Relaxed structures: Ba3LaO4

Films of Ba3LaO4 with (010) faces were cut to different thicknesses. Each has the bulk's composition, and bare surfaces. Indices refer to the conventional cell of the ordered crystal (C2/m). The in-plane lattice was held at the bulk's, and all atoms relaxed.

Ba3LaO4 (C2/m), relaxed in r2SCAN+D3(BJ)-ATM:
{"group": "C2/m", "cell": {"a": 12.718, "b": 3.797, "c": 6.662, "beta": 100.7}, "sites": [["Ba", "2a", 0, 0, 0], ["Ba", "4i", 0.2485, 0.5, 0.2496], ["La", "2d", 0, 0.5, 0.5], ["O", "4i", 0.1086, 0, 0.3951], ["O", "4i", 0.1187, 0.5, 0.8433]]}

The (010) surface of Ba3LaO4 (C2/m), 3.8 Å film, relaxed in r2SCAN:
16
Lattice="6.6818 -0.0013 0 -2.3669 12.5361 0 0 0 14.8851" pbc="T T F"
Ba -1.183 6.268 6.03
Ba 1.063 2.932 6.375
Ba 3.252 9.603 6.375
O 3.257 4.692 6.799
O 1.058 7.843 6.799
La 3.341 -0.001 7.002
O 5.35 1.411 7.392
O -1.035 11.124 7.392
O 0.149 4.856 7.493
O 4.166 7.679 7.493
La 2.157 6.267 7.883
O 2.241 1.575 8.086
O 2.074 10.96 8.086
Ba 4.436 3.335 8.51
Ba -0.121 9.2 8.51
Ba 0 0 8.855

The (010) surface of Ba3LaO4 (C2/m), 3.8 Å film, relaxed in PBEsol:
16
Lattice="6.613 0.0001 0 -2.34 12.4049 0 0 0 14.8851" pbc="T T F"
Ba -1.17 6.202 6.094
Ba 1.082 2.949 6.37
Ba 3.191 9.456 6.37
O 3.221 4.634 6.838
O 1.052 7.771 6.838
La 3.307 0 6.946
O 5.274 1.386 7.35
O -1.001 11.019 7.35
O 0.169 4.816 7.535
O 4.104 7.589 7.535
La 2.137 6.203 7.939
O 2.222 1.568 8.047
O 2.051 10.837 8.047
Ba 4.361 3.254 8.515
Ba -0.088 9.151 8.515
Ba 0 0 8.791

The (010) surface of Ba3LaO4 (C2/m), 3.8 Å film, relaxed in r2SCAN+D3(BJ)-ATM:
16
Lattice="6.6624 -0.0009 0 -2.3593 12.4992 0 0 0 14.8851" pbc="T T F"
Ba -1.18 6.25 6.02
Ba 1.051 2.913 6.373
Ba 3.252 9.585 6.373
O 3.249 4.68 6.793
O 1.054 7.819 6.793
La 3.331 0 7.002
O 5.343 1.411 7.39
O -1.04 11.087 7.39
O 0.14 4.838 7.495
O 4.163 7.66 7.495
La 2.152 6.249 7.883
O 2.234 1.569 8.092
O 2.07 10.929 8.092
Ba 4.431 3.335 8.512
Ba -0.128 9.163 8.512
Ba 0 0 8.865

The (010) surface of Ba3LaO4 (C2/m), 5.7 Å film, relaxed in r2SCAN:
24
Lattice="6.6818 -0.0013 0 -2.3669 12.5361 0 0 0 16.7697" pbc="T T F"
Ba -1.183 6.268 5.618
Ba 2.038 3.317 6.333
Ba 2.277 9.218 6.333
La 3.341 -0.001 6.663
O 5.064 1.407 6.703
O -0.749 11.128 6.703
O 3.628 5.062 6.778
O 0.687 7.473 6.778
Ba 0 0 8.385
O 2.388 1.32 8.385
Ba 5.135 3.337 8.385
O 0.96 4.178 8.385
La 2.157 6.267 8.385
O 3.354 8.357 8.385
Ba -0.82 9.198 8.385
O 1.927 11.214 8.385
O 3.628 5.062 9.992
O 0.687 7.473 9.992
La 3.341 -0.001 10.107
O 5.064 1.407 10.067
O -0.749 11.128 10.067
Ba 2.038 3.317 10.436
Ba 2.277 9.218 10.436
Ba -1.183 6.268 11.152

The (010) surface of Ba3LaO4 (C2/m), 5.7 Å film, relaxed in PBEsol:
24
Lattice="6.613 0.0001 0 -2.34 12.4049 0 0 0 16.7697" pbc="T T F"
Ba -1.17 6.202 5.671
Ba 1.994 3.276 6.354
Ba 2.279 9.129 6.354
La 3.307 0 6.669
O 5.03 1.386 6.719
O -0.757 11.019 6.719
O 3.586 5.002 6.791
O 0.687 7.403 6.791
Ba 0 0 8.385
O 2.374 1.313 8.385
Ba 5.07 3.288 8.385
O 0.948 4.127 8.385
La 2.137 6.203 8.385
O 3.325 8.278 8.385
Ba -0.797 9.117 8.385
O 1.899 11.092 8.385
O 3.586 5.002 9.979
O 0.687 7.403 9.979
La 3.307 0 10.1
O 5.03 1.386 10.051
O -0.757 11.019 10.051
Ba 1.994 3.276 10.416
Ba 2.279 9.129 10.416
Ba -1.17 6.202 11.099

The (010) surface of Ba3LaO4 (C2/m), 5.7 Å film, relaxed in r2SCAN+D3(BJ)-ATM:
24
Lattice="6.6624 -0.0009 0 -2.3593 12.4992 0 0 0 16.7697" pbc="T T F"
Ba -1.18 6.25 5.62
Ba 2.013 3.304 6.332
Ba 2.29 9.195 6.332
La 3.331 0 6.66
O 5.058 1.401 6.698
O -0.755 11.097 6.698
O 3.612 5.044 6.777
O 0.691 7.455 6.777
Ba 0 0 8.385
O 2.385 1.323 8.385
Ba 5.107 3.327 8.385
O 0.945 4.167 8.385
La 2.152 6.249 8.385
O 3.359 8.332 8.385
Ba -0.804 9.171 8.385
O 1.918 11.176 8.385
O 3.612 5.044 9.993
O 0.691 7.455 9.993
La 3.331 0 10.109
O 5.058 1.401 10.072
O -0.755 11.097 10.072
Ba 2.013 3.304 10.438
Ba 2.29 9.195 10.438
Ba -1.18 6.25 11.149

The (010) surface of Ba3LaO4 (C2/m), 7.5 Å film, relaxed in r2SCAN:
32
Lattice="6.6818 -0.0013 0 -2.3669 12.5361 0 0 0 18.6544" pbc="T T F"
Ba 1.375 3.288 6.209
Ba 2.94 9.247 6.209
Ba -1.183 6.268 6.292
La 3.341 -0.001 6.562
O 5.186 1.325 6.959
O 3.255 4.838 7.016
O 1.06 7.697 7.016
O -0.871 11.209 6.959
O 2.289 1.531 8.014
O 0.197 4.743 7.962
O 4.118 7.792 7.962
O 2.026 11.004 8.014
La 2.157 6.267 8.338
Ba 0 0 8.352
Ba 4.505 3.139 8.413
Ba -0.19 9.396 8.413
Ba 0.993 3.128 10.241
Ba 3.322 9.407 10.241
La 3.341 -0.001 10.316
Ba -1.183 6.268 10.303
O 3.209 4.736 10.641
O 1.106 7.799 10.641
O 5.301 1.524 10.692
O -0.986 11.011 10.692
O 2.244 1.429 11.638
O 2.071 11.106 11.638
O 0.312 4.941 11.696
O 4.002 7.594 11.696
La 2.157 6.267 12.093
Ba 0 0 12.362
Ba 4.124 2.979 12.446
Ba 0.191 9.556 12.446

The (010) surface of Ba3LaO4 (C2/m), 7.5 Å film, relaxed in PBEsol:
32
Lattice="6.613 0.0001 0 -2.34 12.4049 0 0 0 18.6544" pbc="T T F"
Ba 1.333 3.242 6.28
Ba 2.94 9.163 6.28
Ba -1.17 6.202 6.355
La 3.307 0 6.567
O 5.149 1.325 6.915
O -0.876 11.08 6.915
O 3.215 4.783 7.016
O 1.058 7.622 7.016
O 2.273 1.496 8.016
O 0.188 4.692 7.985
O 4.085 7.713 7.985
O 2 10.909 8.016
Ba 0 0 8.336
Ba 4.456 3.093 8.4
La 2.137 6.203 8.351
Ba -0.183 9.312 8.4
La 3.307 0 10.303
Ba 0.987 3.109 10.254
Ba -1.17 6.202 10.318
Ba 3.286 9.296 10.254
O 3.17 4.706 10.639
O 1.103 7.699 10.639
O 5.255 1.51 10.669
O -0.982 10.895 10.669
O 2.228 1.419 11.639
O 2.045 10.986 11.639
O 0.294 4.878 11.74
O 3.979 7.527 11.74
La 2.137 6.203 12.087
Ba 0 0 12.3
Ba 4.11 2.961 12.374
Ba 0.163 9.444 12.374

The (010) surface of Ba3LaO4 (C2/m), 7.5 Å film, relaxed in r2SCAN+D3(BJ)-ATM:
32
Lattice="6.6624 -0.0009 0 -2.3593 12.4992 0 0 0 18.6544" pbc="T T F"
Ba 1.353 3.265 6.215
Ba 2.95 9.233 6.215
Ba -1.18 6.25 6.285
La 3.331 0 6.566
O 5.181 1.327 6.954
O 3.241 4.819 7.009
O 1.062 7.679 7.009
O -0.878 11.171 6.954
O 2.284 1.522 8.024
O 0.189 4.729 7.964
O 4.114 7.769 7.964
O 2.019 10.976 8.024
La 2.152 6.249 8.334
Ba 0 0 8.365
Ba 4.491 3.133 8.416
Ba -0.188 9.365 8.416
Ba 0.992 3.116 10.239
Ba 3.312 9.383 10.239
La 3.331 0 10.32
Ba -1.18 6.25 10.289
O 3.199 4.727 10.631
O 1.104 7.771 10.631
O 5.294 1.52 10.691
O -0.991 10.979 10.691
O 2.242 1.429 11.645
O 2.062 11.069 11.645
O 0.301 4.922 11.7
O 4.002 7.577 11.7
La 2.152 6.249 12.089
Ba 0 0 12.369
Ba 4.13 2.984 12.439
Ba 0.173 9.514 12.439

The (010) surface of Ba3LaO4 (C2/m), 9.4 Å film, relaxed in r2SCAN:
40
Lattice="6.6818 -0.0013 0 -2.3669 12.5361 0 0 0 20.539" pbc="T T F"
Ba 1.418 3.309 6.267
Ba -1.183 6.268 6.292
Ba 2.897 9.226 6.267
La 3.341 -0.001 6.586
O 5.166 1.34 6.716
O -0.851 11.195 6.716
O 3.259 4.813 6.88
O 1.055 7.722 6.88
O 0.188 4.742 8.079
O 4.127 7.793 8.079
Ba 0 0 8.25
O 2.36 1.442 8.258
Ba 4.591 3.144 8.332
La 2.157 6.267 8.347
Ba -0.276 9.391 8.332
O 1.955 11.093 8.258
La 3.341 -0.001 10.27
O 5.3 1.358 10.27
Ba 1.19 3.104 10.27
O 3.126 4.888 10.27
Ba -1.183 6.268 10.27
O 1.189 7.647 10.27
Ba 3.125 9.431 10.27
O -0.985 11.177 10.27
Ba 4.591 3.144 12.207
La 2.157 6.267 12.192
Ba -0.276 9.391 12.207
Ba 0 0 12.289
O 2.36 1.442 12.281
O 1.955 11.093 12.281
O 0.188 4.742 12.461
O 4.127 7.793 12.461
O 3.259 4.813 13.659
O 1.055 7.722 13.659
O 5.166 1.34 13.823
O -0.851 11.195 13.823
La 3.341 -0.001 13.953
Ba -1.183 6.268 14.247
Ba 1.418 3.309 14.272
Ba 2.897 9.226 14.272

The (010) surface of Ba3LaO4 (C2/m), 9.4 Å film, relaxed in PBEsol:
40
Lattice="6.613 0.0001 0 -2.34 12.4049 0 0 0 20.539" pbc="T T F"
Ba 1.392 3.241 6.355
Ba -1.17 6.202 6.364
Ba 2.881 9.164 6.355
La 3.307 0 6.616
O 5.122 1.33 6.741
O -0.849 11.075 6.741
O 3.222 4.756 6.903
O 1.051 7.649 6.903
O 0.175 4.703 8.075
O 4.098 7.703 8.075
O 2.327 1.445 8.238
O 1.946 10.96 8.238
Ba 0 0 8.281
Ba 4.541 3.11 8.359
La 2.137 6.203 8.374
Ba -0.268 9.295 8.359
La 3.307 0 10.27
O 5.238 1.339 10.27
Ba 1.18 3.068 10.27
O 3.097 4.828 10.27
Ba -1.17 6.202 10.27
O 1.176 7.577 10.27
Ba 3.093 9.337 10.27
O -0.965 11.066 10.27
Ba 4.541 3.11 12.18
La 2.137 6.203 12.166
Ba -0.268 9.295 12.18
Ba 0 0 12.258
O 2.327 1.445 12.301
O 1.946 10.96 12.301
O 0.175 4.703 12.464
O 4.098 7.703 12.464
O 3.222 4.756 13.636
O 1.051 7.649 13.636
O 5.122 1.33 13.798
O -0.849 11.075 13.798
La 3.307 0 13.923
Ba 1.392 3.241 14.184
Ba -1.17 6.202 14.175
Ba 2.881 9.164 14.184

The (010) surface of Ba3LaO4 (C2/m), 9.4 Å film, relaxed in r2SCAN+D3(BJ)-ATM:
40
Lattice="6.6624 -0.0009 0 -2.3593 12.4992 0 0 0 20.539" pbc="T T F"
Ba 1.401 3.282 6.281
Ba -1.18 6.25 6.299
Ba 2.902 9.216 6.281
La 3.331 0 6.587
O 5.157 1.342 6.718
O -0.854 11.156 6.718
O 3.246 4.795 6.881
O 1.057 7.704 6.881
O 0.18 4.731 8.078
O 4.123 7.768 8.078
O 2.348 1.443 8.249
O 1.955 11.055 8.249
Ba 0 0 8.258
Ba 4.574 3.14 8.342
La 2.152 6.249 8.35
Ba -0.271 9.358 8.342
La 3.331 0 10.27
O 5.286 1.353 10.27
Ba 1.179 3.09 10.27
O 3.115 4.868 10.27
Ba -1.18 6.25 10.27
O 1.188 7.631 10.27
Ba 3.124 9.408 10.27
O -0.982 11.145 10.27
Ba 4.574 3.14 12.198
La 2.152 6.249 12.189
Ba -0.271 9.358 12.198
Ba 0 0 12.281
O 2.348 1.443 12.29
O 1.955 11.055 12.29
O 0.18 4.731 12.461
O 4.123 7.768 12.461
O 3.246 4.795 13.658
O 1.057 7.704 13.658
O 5.157 1.342 13.821
O -0.854 11.156 13.821
La 3.331 0 13.952
Ba -1.18 6.25 14.24
Ba 1.401 3.282 14.258
Ba 2.902 9.216 14.258
